Relaxed point defects in Sc4Zr3O12 (R3)

Each is one defect in a periodic cell, named by the atoms that it adds and removes. Nearby atoms may have rearranged, and its site needn't be the most stable one. Unless it was free, the lattice is the bulk crystal's, which may come from another functional.

One O vacancy (O71Sc24Zr18), relaxed in r2SCAN:
113
Lattice="0 -10.843 -2.8987 -9.3903 -27.1075 -2.8987 -9.3903 -10.843 -11.5948" pbc="T T T"
O -14.749 -36.958 -15.053
O -16.963 -43.092 -15.049
Zr -18.024 -41.239 -14.684
Zr -16.294 -35.655 -14.693
Zr -13.331 -33.117 -14.709
Zr -11.608 -27.519 -14.698
Sc -14.084 -29.82 -14.47
Sc -9.387 -21.684 -14.464
Sc -15.464 -38.919 -14.393
O -15.982 -40.891 -14.026
O -16.92 -37.652 -13.56
O -14.751 -31.582 -13.574
O -12.219 -29.514 -13.588
O -10.053 -23.442 -13.569
O -13.027 -36.684 -12.661
O -15.851 -35.417 -12.662
O -13.347 -33.613 -12.673
O -11.155 -27.302 -12.656
O -15.223 -39.225 -12.155
O -12.259 -24.124 -12.162
O -10.048 -17.97 -12.15
O -14.735 -42.364 -12.146
Zr -13.328 -38.535 -11.802
Zr -11.604 -32.936 -11.81
Zr -12.614 -26.116 -11.798
Zr -7.913 -17.975 -11.795
Sc -14.075 -35.233 -11.575
Sc -9.381 -27.096 -11.569
Sc -14.909 -31.868 -11.499
Sc -11.869 -29.493 -11.509
Sc -10.206 -23.766 -11.497
Sc -10.752 -19.935 -11.502
O -12.93 -31.341 -11.135
O -13.328 -28.062 -11.132
O -8.208 -23.263 -11.077
O -11.28 -21.913 -11.141
O -8.626 -19.919 -11.125
O -14.745 -36.997 -10.684
O -12.225 -34.94 -10.671
O -15.259 -33.768 -10.675
O -10.039 -28.867 -10.677
O -10.581 -25.655 -10.673
O -13.355 -39.019 -9.764
O -11.156 -32.717 -9.769
O -8.304 -17.691 -9.743
O -8.676 -14.617 -9.748
O -12.256 -29.542 -9.265
O -10.077 -23.406 -9.266
O -7.558 -21.403 -9.273
O -10.528 -20.244 -9.267
Zr -11.602 -38.363 -8.901
Zr -12.606 -31.534 -8.905
Zr -7.919 -23.394 -8.888
Zr -8.624 -19.552 -8.901
Zr -6.908 -13.986 -8.857
Sc -9.387 -32.535 -8.667
Sc -11.881 -34.926 -8.604
Sc -10.215 -29.175 -8.602
Sc -10.765 -25.353 -8.602
Sc -6.061 -17.223 -8.607
Sc -7.173 -10.538 -8.588
O -8.243 -28.66 -8.231
O -11.279 -27.339 -8.231
O -8.619 -25.332 -8.233
O -6.581 -19.205 -8.236
O -10.068 -34.293 -7.772
O -10.575 -31.071 -7.778
O -7.495 -15.876 -7.765
O -8.653 -20.071 -6.873
O -3.624 -15.004 -6.863
O -8.293 -23.134 -6.809
O -10.057 -28.823 -6.358
O -7.572 -26.844 -6.363
O -10.528 -25.673 -6.364
O -5.38 -20.727 -6.393
O -5.844 -17.547 -6.366
Zr -7.921 -28.837 -5.996
Zr -8.626 -24.986 -5.993
Zr -6.91 -19.402 -6.005
Zr -3.944 -16.854 -6.006
Sc -4.69 -13.561 -5.802
Sc -10.212 -34.599 -5.703
Sc -10.77 -30.784 -5.704
Sc -6.105 -22.669 -5.726
Sc -7.197 -15.96 -5.684
Sc -5.516 -10.215 -5.726
O -8.237 -34.058 -5.329
O -8.638 -30.773 -5.329
O -6.577 -24.651 -5.331
O -3.542 -9.664 -5.335
O -3.942 -6.374 -5.335
O -7.526 -21.379 -4.874
O -5.385 -15.29 -4.914
O -2.84 -13.251 -4.885
O -5.916 -12.147 -4.943
O -8.336 -28.55 -3.96
O -8.659 -25.472 -3.958
O -3.659 -20.423 -3.978
O -6.462 -19.166 -3.968
O -3.993 -17.315 -3.957
O -1.775 -11.035 -3.961
O -5.843 -22.965 -3.473
O -2.89 -7.861 -3.455
Zr -3.238 -9.859 -3.11
Sc -7.183 -21.37 -2.805
Sc -5.508 -15.636 -2.815
Sc -2.489 -13.232 -2.809
O -3.541 -15.085 -2.431
O -3.953 -11.805 -2.445
O -1.901 -5.66 -2.426
O -5.886 -17.521 -1.977
O -1.19 -9.38 -1.978
O -1.146 -3.984 -0.564
